Relaxed structures: Fm-3m PbS(100) on R-3m RbDyO2(0001)

6 cells of PbS(100) on 10 of RbDyO2(0001), with [03-1] along [5-1-40]; the film is strained by +1.0% and −2.8% in the plane and +0.5% along its normal. The learned potential PET-MAD placed the film on the substrate, for up to three pairs of terminations. DFT then relaxed up to 6 Å on each side of the interface, with the rest of the substrate held and the rest of the film rigid, and the same atoms of each slab alone.

The interface (30 Dy, 60 O, 48 Pb, 30 Rb and 48 S atoms), relaxed in r2SCAN+rVV10:
216
Lattice="-1.7332 -9.0061 0 10.3993 -6.0041 0 0 0 57.6" pbc="T T F"
Rb 1.603 -9.084 7.202
Rb 8.536 -9.084 7.202
Rb -0.13 -6.082 7.202
Rb 6.803 -6.082 7.202
Rb 5.07 -3.079 7.202
O 3.398 -10.044 9.038
O 1.665 -7.042 9.038
O 8.597 -7.042 9.038
O -0.069 -4.04 9.038
O 6.864 -4.04 9.038
O 8.707 -12.982 9.148
O 0.041 -9.98 9.148
O 6.974 -9.98 9.148
O 5.24 -6.978 9.148
O 3.507 -3.976 9.148
Dy 6.939 -14.003 10.132
Dy 5.206 -11.001 10.132
Dy 3.473 -7.999 10.132
Dy 1.74 -4.997 10.132
Dy 0.006 -1.995 10.132
Dy 8.65 -11.014 10.28
Dy -0.016 -8.012 10.28
Dy 6.917 -8.012 10.28
Dy 5.184 -5.01 10.28
Dy 3.45 -2.008 10.28
O 6.893 -12.029 11.348
O 5.16 -9.027 11.348
O 3.427 -6.024 11.348
O 10.36 -6.025 11.348
O 1.694 -3.022 11.348
O 3.487 -11.993 11.401
O 1.754 -8.991 11.401
O 8.687 -8.991 11.401
O 0.02 -5.989 11.401
O 6.953 -5.989 11.401
Rb 8.666 -13.009 13.447
Rb 3.466 -10.007 13.447
Rb 6.933 -10.007 13.447
Rb 1.733 -7.005 13.447
Rb 5.2 -7.005 13.447
Rb 8.666 -7.005 13.447
Rb 0 -4.003 13.447
Rb 3.466 -4.003 13.447
Rb 6.933 -4.003 13.447
Rb 1.733 -1.001 13.447
O 5.2 -11.007 15.541
O 8.666 -11.007 15.541
O 0 -8.005 15.541
O 3.466 -8.005 15.541
O 6.933 -8.005 15.541
O 1.733 -5.003 15.541
O 5.2 -5.003 15.541
O 8.666 -5.003 15.541
O 0 -2.001 15.541
O 3.466 -2.001 15.541
Dy 6.933 -12.008 16.685
Dy 1.733 -9.006 16.685
Dy 5.2 -9.006 16.685
Dy 8.666 -9.006 16.685
Dy 0 -6.004 16.685
Dy 3.466 -6.004 16.685
Dy 6.933 -6.004 16.685
Dy 1.733 -3.002 16.685
Dy 5.2 -3.002 16.685
Dy 0 0 16.685
O 8.666 -13.009 17.829
O 3.466 -10.007 17.829
O 6.933 -10.007 17.829
O 1.733 -7.005 17.829
O 5.2 -7.005 17.829
O 8.666 -7.005 17.829
O 0 -4.003 17.829
O 3.466 -4.003 17.829
O 6.933 -4.003 17.829
O 1.733 -1.001 17.829
Rb 5.2 -11.007 19.923
Rb 8.666 -11.007 19.923
Rb 0 -8.005 19.923
Rb 3.466 -8.005 19.923
Rb 6.933 -8.005 19.923
Rb 1.733 -5.003 19.923
Rb 5.2 -5.003 19.923
Rb 8.666 -5.003 19.923
Rb 0 -2.001 19.923
Rb 3.466 -2.001 19.923
O 6.971 -11.985 22.041
O -1.695 -8.986 22.041
O 1.705 -9.024 21.979
O 5.237 -8.986 22.042
O 8.637 -9.024 21.982
O -0.027 -6.022 21.981
O 3.504 -5.987 22.036
O 6.904 -6.023 21.98
O 1.769 -2.981 22.036
O 5.171 -3.018 21.976
Dy 5.21 -13.004 23.091
Dy 3.477 -10.002 23.091
Dy 1.744 -7.002 23.087
Dy 8.675 -7 23.097
Dy 0.008 -3.997 23.09
Dy 8.653 -13.016 23.247
Dy 6.918 -10.015 23.246
Dy 5.189 -7.013 23.246
Dy 3.454 -4.012 23.231
Dy 1.718 -1.009 23.243
O 5.145 -11.039 24.218
O 3.413 -8.037 24.224
O 1.689 -5.032 24.214
O 8.615 -5.031 24.212
O -0.051 -2.034 24.22
O 1.799 -10.971 24.326
O 8.738 -10.97 24.332
O 0.073 -7.968 24.333
O 7.001 -7.964 24.334
O 5.266 -4.965 24.325
Rb 3.539 -11.947 26.14
Rb 0.167 -5.935 26.146
Rb 8.779 -8.97 26.158
Rb 1.853 -8.938 26.159
Rb 7.055 -5.917 26.162
Pb 2.753 -4.473 29.431
S 7.69 -14.011 29.525
Pb 5.039 -12.42 29.544
Pb 9.041 -11.481 29.539
S 2.518 -10.991 29.486
S 6.496 -9.956 29.527
Pb -0.245 -9.456 29.462
Pb 3.932 -8.444 29.469
S 1.288 -6.974 29.474
S 5.305 -5.921 29.497
S 0.079 -2.955 29.502
Pb 7.949 -7.475 29.577
S 2.739 -4.466 32.232
S 5.031 -12.456 32.296
S 9.095 -11.476 32.293
Pb 2.429 -10.955 32.317
S -0.171 -9.459 32.254
S 3.903 -8.466 32.253
S 7.94 -7.469 32.315
Pb 1.297 -6.97 32.309
Pb 5.316 -5.949 32.338
Pb 0.15 -2.973 32.338
Pb 7.65 -13.974 32.369
Pb 6.48 -9.96 32.367
S 7.646 -13.969 35.393
Pb 5.046 -12.468 35.393
Pb 9.091 -11.467 35.393
S 2.447 -10.967 35.393
S 6.491 -9.966 35.393
Pb -0.153 -9.466 35.393
Pb 3.891 -8.465 35.393
Pb 7.935 -7.465 35.393
S 1.291 -6.964 35.393
S 5.335 -5.964 35.393
Pb 2.735 -4.463 35.393
S 0.136 -2.962 35.393
Pb 7.646 -13.969 38.379
S 5.046 -12.468 38.379
S 9.091 -11.467 38.379
Pb 2.447 -10.967 38.379
Pb 6.491 -9.966 38.379
S -0.153 -9.466 38.379
S 3.891 -8.465 38.379
S 7.935 -7.465 38.379
Pb 1.291 -6.964 38.379
Pb 5.335 -5.964 38.379
S 2.735 -4.463 38.379
Pb 0.136 -2.962 38.379
S 7.646 -13.969 41.366
Pb 5.046 -12.468 41.366
Pb 9.091 -11.467 41.366
S 2.447 -10.967 41.366
S 6.491 -9.966 41.366
Pb -0.153 -9.466 41.366
Pb 3.891 -8.465 41.366
Pb 7.935 -7.465 41.366
S 1.291 -6.964 41.366
S 5.335 -5.964 41.366
Pb 2.735 -4.463 41.366
S 0.136 -2.962 41.366
Pb 7.646 -13.969 44.353
S 5.046 -12.468 44.353
S 9.091 -11.467 44.353
Pb 2.447 -10.967 44.353
Pb 6.491 -9.966 44.353
S -0.153 -9.466 44.353
S 3.891 -8.465 44.353
S 7.935 -7.465 44.353
Pb 1.291 -6.964 44.353
Pb 5.335 -5.964 44.353
S 2.735 -4.463 44.353
Pb 0.136 -2.962 44.353
S 7.655 -13.972 47.511
Pb 5.051 -12.47 47.459
Pb 9.095 -11.469 47.459
S 2.455 -10.97 47.511
S 6.499 -9.969 47.511
Pb -0.149 -9.467 47.459
Pb 3.895 -8.467 47.459
Pb 7.94 -7.466 47.459
S 1.299 -6.967 47.511
S 5.344 -5.966 47.511
Pb 2.74 -4.464 47.459
S 0.144 -2.964 47.511
S 5.052 -12.47 50.241
S 9.096 -11.469 50.241
S -0.148 -9.468 50.241
S 3.896 -8.467 50.241
S 7.94 -7.467 50.241
S 2.741 -4.465 50.241
Pb 7.648 -13.971 50.301
Pb 2.449 -10.969 50.301
Pb 6.493 -9.968 50.301
Pb 1.293 -6.966 50.301
Pb 5.337 -5.965 50.301
Pb 0.138 -2.963 50.301

The strained slab of Fm-3m PbS(100) alone (48 Pb and 48 S atoms), relaxed in r2SCAN+rVV10:
96
Lattice="-1.7332 -9.0061 0 10.3993 -6.0041 0 0 0 34.56" pbc="T T F"
S 7.569 -13.923 6.913
Pb 5.066 -12.482 6.855
Pb 9.033 -11.436 6.855
S 2.368 -10.922 6.915
S 6.535 -9.987 6.915
Pb -0.133 -9.482 6.854
Pb 3.831 -8.436 6.855
Pb 7.881 -7.434 6.852
S 1.335 -6.986 6.913
S 5.374 -5.989 6.917
Pb 2.679 -4.431 6.857
S 0.176 -2.989 6.914
S 5.016 -12.458 9.647
S 9.087 -11.469 9.647
S -0.181 -9.454 9.645
S 3.886 -8.471 9.647
S 7.931 -7.467 9.645
S 2.733 -4.465 9.648
Pb 7.623 -13.959 9.694
Pb 2.422 -10.961 9.697
Pb 6.476 -9.966 9.696
Pb 1.277 -6.96 9.696
Pb 5.32 -5.962 9.699
Pb 0.123 -2.96 9.695
S 7.624 -13.961 12.8
Pb 5.025 -12.46 12.8
Pb 9.069 -11.459 12.8
S 2.425 -10.959 12.8
S 6.469 -9.958 12.8
Pb -0.175 -9.458 12.8
Pb 3.869 -8.457 12.8
Pb 7.913 -7.457 12.8
S 1.269 -6.956 12.8
S 5.313 -5.955 12.8
Pb 2.714 -4.455 12.8
S 0.114 -2.954 12.8
Pb 7.624 -13.961 15.786
S 5.025 -12.46 15.786
S 9.069 -11.459 15.786
Pb 2.425 -10.959 15.786
Pb 6.469 -9.958 15.786
S -0.175 -9.458 15.786
S 3.869 -8.457 15.786
S 7.913 -7.457 15.786
Pb 1.269 -6.956 15.786
Pb 5.313 -5.955 15.786
S 2.714 -4.455 15.786
Pb 0.114 -2.954 15.786
S 7.624 -13.961 18.773
Pb 5.025 -12.46 18.773
Pb 9.069 -11.459 18.773
S 2.425 -10.959 18.773
S 6.469 -9.958 18.773
Pb -0.175 -9.458 18.773
Pb 3.869 -8.457 18.773
Pb 7.913 -7.457 18.773
S 1.269 -6.956 18.773
S 5.313 -5.955 18.773
Pb 2.714 -4.455 18.773
S 0.114 -2.954 18.773
Pb 7.624 -13.961 21.759
S 5.025 -12.46 21.759
S 9.069 -11.459 21.759
Pb 2.425 -10.959 21.759
Pb 6.469 -9.958 21.759
S -0.175 -9.458 21.759
S 3.869 -8.457 21.759
S 7.913 -7.457 21.759
Pb 1.269 -6.956 21.759
Pb 5.313 -5.955 21.759
S 2.714 -4.455 21.759
Pb 0.114 -2.954 21.759
S 7.633 -13.964 24.918
Pb 5.029 -12.461 24.866
Pb 9.073 -11.461 24.866
S 2.433 -10.962 24.918
S 6.477 -9.961 24.918
Pb -0.171 -9.459 24.866
Pb 3.874 -8.459 24.866
Pb 7.918 -7.458 24.866
S 1.278 -6.959 24.918
S 5.322 -5.958 24.918
Pb 2.718 -4.456 24.866
S 0.122 -2.956 24.918
S 5.03 -12.462 27.648
S 9.074 -11.461 27.648
S -0.17 -9.46 27.648
S 3.874 -8.459 27.648
S 7.919 -7.459 27.648
S 2.719 -4.457 27.648
Pb 7.626 -13.963 27.708
Pb 2.427 -10.961 27.708
Pb 6.471 -9.96 27.708
Pb 1.271 -6.958 27.708
Pb 5.315 -5.957 27.708
Pb 0.116 -2.955 27.708
